Relaxed crystal structures

(NH4)2InCl5·H2O (Pnma), relaxed in r2SCAN+rVV10:
{"group": "Pnma", "cell": {"a": 13.626, "b": 10.199, "c": 6.934}, "sites": [["N", "8d", 0.134, 0.0004, 0.1673], ["H", "8d", 0.0424, 0.6727, 0.5617], ["H", "8d", 0.0611, 0.4945, 0.2037], ["H", "8d", 0.1693, 0.084, 0.2139], ["H", "8d", 0.1391, 0.5084, 0.0202], ["H", "8d", 0.1648, 0.5808, 0.2315], ["In", "4c", 0.1168, 0.25, 0.6878], ["O", "4c", 0.4961, 0.25, 0.0279], ["Cl", "4c", 0.0024, 0.25, 0.9633], ["Cl", "4c", 0.2293, 0.25, 0.4054], ["Cl", "4c", 0.2644, 0.25, 0.9011], ["Cl", "8d", 0.1073, 0.0018, 0.681]]}

BaSrInO3Cl (P4/nmm), relaxed in r2SCAN+rVV10:
{"group": "P4/nmm", "origin": 2, "cell": {"a": 4.158, "c": 14.488}, "sites": [["Ba", "2c", 0.75, 0.75, 0.098], ["Sr", "2c", 0.75, 0.75, 0.3552], ["In", "2c", 0.25, 0.25, 0.2236], ["O", "4f", 0.75, 0.25, 0.2497], ["O", "2c", 0.25, 0.25, 0.078], ["Cl", "2c", 0.25, 0.25, 0.4299]]}

Sr2InO3Cl (P-421m), relaxed in r2SCAN+rVV10:
{"group": "P-42_1m", "cell": {"a": 5.857, "c": 14.096}, "sites": [["Sr", "4e", 0.2305, 0.7305, 0.0944], ["Sr", "4e", 0.2496, 0.7496, 0.3509], ["In", "4e", 0.251, 0.751, 0.7854], ["O", "2c", 0, 0.5, 0.2507], ["O", "2c", 0, 0.5, 0.7684], ["O", "4d", 0, 0, 0.2407], ["O", "4e", 0.2928, 0.7928, 0.9311], ["Cl", "4e", 0.243, 0.743, 0.5722]]}

BaSr3In2O6Cl2 (Cmm2), relaxed in r2SCAN+rVV10:
{"group": "Cmm2", "cell": {"a": 8.304, "b": 8.294, "c": 14.309}, "sites": [["Ba", "4d", 0.2484, 0, 0.1047], ["Sr", "4d", 0.25, 0, 0.3638], ["In", "4e", 0, 0.249, 0.2288], ["O", "4e", 0, 0.2394, 0.081], ["O", "2a", 0, 0, 0.2602], ["O", "2b", 0, 0.5, 0.2539], ["O", "4c", 0.25, 0.25, 0.2568], ["Cl", "4e", 0, 0.2535, 0.44], ["Sr", "4e", 0, 0.2703, 0.9121], ["Sr", "4e", 0, 0.2504, 0.6573], ["In", "4d", 0.2506, 0, 0.7896], ["O", "4d", 0.2901, 0, 0.9333], ["O", "2a", 0, 0, 0.7745], ["O", "2b", 0, 0.5, 0.7568], ["O", "4c", 0.25, 0.25, 0.7657], ["Cl", "4d", 0.2443, 0, 0.5821]]}

BaSr7In4O12Cl4 (Cm), relaxed in r2SCAN+rVV10:
{"group": "Cm", "cell": {"a": 8.296, "b": 8.283, "c": 14.208, "beta": 90.09}, "sites": [["Ba", "2a", 0.247, 0, 0.0993], ["Sr", "2a", 0.7686, 0, 0.0991], ["Sr", "2a", 0.2492, 0, 0.3574], ["Sr", "2a", 0.7497, 0, 0.3572], ["In", "4b", 0, 0.2489, 0.2217], ["O", "4b", 0.9866, 0.2221, 0.0748], ["O", "2a", -0.0016, 0, 0.2554], ["O", "2a", 0.5023, 0, 0.2431], ["O", "4b", 0.2495, 0.251, 0.2491], ["Cl", "4b", -0.0005, 0.2553, 0.434], ["Sr", "4b", -0.0002, 0.2693, 0.9087], ["Sr", "4b", 0, 0.2504, 0.6531], ["In", "2a", 0.2511, 0, 0.7855], ["In", "2a", 0.7492, 0, 0.7891], ["O", "2a", 0.2924, 0, 0.9292], ["O", "2a", 0.7089, 0, 0.9347], ["O", "2a", -0.0002, 0, 0.7721], ["O", "2a", 0.501, 0, 0.7528], ["O", "4b", 0.2503, 0.2506, 0.7622], ["Cl", "2a", 0.2434, 0, 0.5774], ["Cl", "2a", 0.7565, 0, 0.5771]]}

BaSr3In2O6Cl2 (P21), relaxed in r2SCAN+rVV10:
{"group": "P2_1", "cell": {"a": 5.868, "b": 5.864, "c": 14.313, "beta": 90.08}, "sites": [["Ba", "2a", 0.9978, 0.747, 0.0962], ["Sr", "2a", 0.5199, 0.267, 0.0959], ["Sr", "2a", -0.0006, 0.7474, 0.3535], ["Sr", "2a", 0.4999, 0.2476, 0.3531], ["In", "2a", 0.5014, 0.7474, 0.218], ["In", "2a", 0.9992, 0.2491, 0.2212], ["O", "2a", 0.513, 0.7101, 0.0712], ["O", "2a", 0.9596, 0.2589, 0.0765], ["O", "2a", 0.7478, 0.4972, 0.2512], ["O", "2a", 0.253, 0, 0.2401], ["O", "2a", 0.7485, -0.0021, 0.2466], ["O", "2a", 0.2508, 0.4979, 0.2455], ["Cl", "2a", 0.4948, 0.7512, 0.4292], ["Cl", "2a", 0.0046, 0.2436, 0.4287]]}

BaSr3In2O6Cl2 (P21), relaxed in r2SCAN:
{"group": "P2_1", "cell": {"a": 5.892, "b": 5.888, "c": 14.404, "beta": 90.12}, "sites": [["Ba", "2a", 0.9975, 0.747, 0.0958], ["Sr", "2a", 0.5212, 0.2688, 0.0952], ["Sr", "2a", -0.001, 0.7472, 0.3525], ["Sr", "2a", 0.4996, 0.2477, 0.3519], ["In", "2a", 0.5009, 0.7476, 0.2174], ["In", "2a", 0.9989, 0.2491, 0.2205], ["O", "2a", 0.513, 0.7094, 0.0713], ["O", "2a", 0.9582, 0.2595, 0.0763], ["O", "2a", 0.7473, 0.4971, 0.2503], ["O", "2a", 0.2524, -0.0001, 0.2392], ["O", "2a", 0.7483, -0.0023, 0.2457], ["O", "2a", 0.2501, 0.4981, 0.2446], ["Cl", "2a", 0.4947, 0.7515, 0.4285], ["Cl", "2a", 0.0045, 0.2435, 0.4279]]}

Sr3In2O5Cl2 (P42/mnm), relaxed in r2SCAN+rVV10:
{"group": "P4_2/mnm", "cell": {"a": 5.882, "c": 23.789}, "sites": [["Sr", "4g", 0.2552, 0.7448, 0], ["Sr", "8j", 0.2499, 0.2499, 0.3387], ["In", "8j", 0.2546, 0.2546, 0.0845], ["O", "4f", 0.3105, 0.3105, 0], ["O", "4e", 0, 0, 0.0818], ["O", "4e", 0, 0, 0.3913], ["O", "8h", 0, 0.5, 0.0978], ["Cl", "8j", 0.234, 0.234, 0.2076]]}

Sr3In2O5Cl2 (Cmc21), relaxed in r2SCAN+rVV10:
{"group": "Cmc2_1", "cell": {"a": 23.984, "b": 5.851, "c": 5.877}, "sites": [["Sr", "4a", 0, 0.7628, 0.29], ["Sr", "8b", 0.1626, 0.7438, 0.2422], ["In", "8b", 0.083, 0.2599, 0.2641], ["O", "4a", 0, 0.3428, 0.2192], ["O", "8b", 0.0823, -0.0355, 1.0506], ["O", "8b", 0.1076, 0.4788, -0.0068], ["Cl", "8b", 0.2071, 0.222, 0.2501]]}

BaSr3In2O6Cl2 (P-421m), relaxed in r2SCAN+rVV10:
{"group": "P-42_1m", "cell": {"a": 5.869, "c": 28.582}, "sites": [["Sr", "4e", 0.2295, 0.7295, 0.0465], ["Sr", "4e", 0.2497, 0.7497, 0.1727], ["In", "4e", 0.2508, 0.7508, 0.8943], ["O", "2c", 0, 0.5, 0.1233], ["O", "2c", 0, 0.5, 0.8857], ["O", "4d", 0, 0, 0.1184], ["O", "4e", 0.2933, 0.7933, 0.9661], ["Cl", "4e", 0.2447, 0.7447, 0.7894], ["Ba", "4e", 0.25, 0.75, 0.5497], ["Sr", "4e", 0.2498, 0.7498, 0.6804], ["In", "4e", 0.2501, 0.7501, 0.3866], ["O", "2c", 0, 0.5, 0.627], ["O", "2c", 0, 0.5, 0.3735], ["O", "4d", 0, 0, 0.6268], ["O", "4e", 0.2508, 0.7508, 0.4604], ["Cl", "4e", 0.2479, 0.7479, 0.2817]]}

BaSr3In2O6Cl2 (Pm), relaxed in r2SCAN+rVV10:
{"group": "Pm", "cell": {"a": 5.913, "b": 3.408, "c": 12.597, "beta": 89.35}, "sites": [["In", "1a", 0, 0, 0.008], ["In", "1a", 0.4874, 0, 0.4045], ["O", "1a", 0.8653, 0, 0.1616], ["O", "1a", 0.3624, 0, 0.2492], ["O", "1b", 0.2417, 0.5, 0.0011], ["O", "1b", 0.7802, 0.5, 0.9636], ["O", "1b", 0.7304, 0.5, 0.4067], ["O", "1b", 0.2631, 0.5, 0.4485], ["Sr", "1b", 0.0531, 0.5, 0.2738], ["Sr", "1b", 0.5568, 0.5, 0.139], ["Sr", "1b", 0.9618, 0.5, 0.5641], ["Ba", "1b", 0.4883, 0.5, 0.8357], ["Cl", "1a", 0.5784, 0, 0.6299], ["Cl", "1a", 0.0653, 0, 0.7571]]}
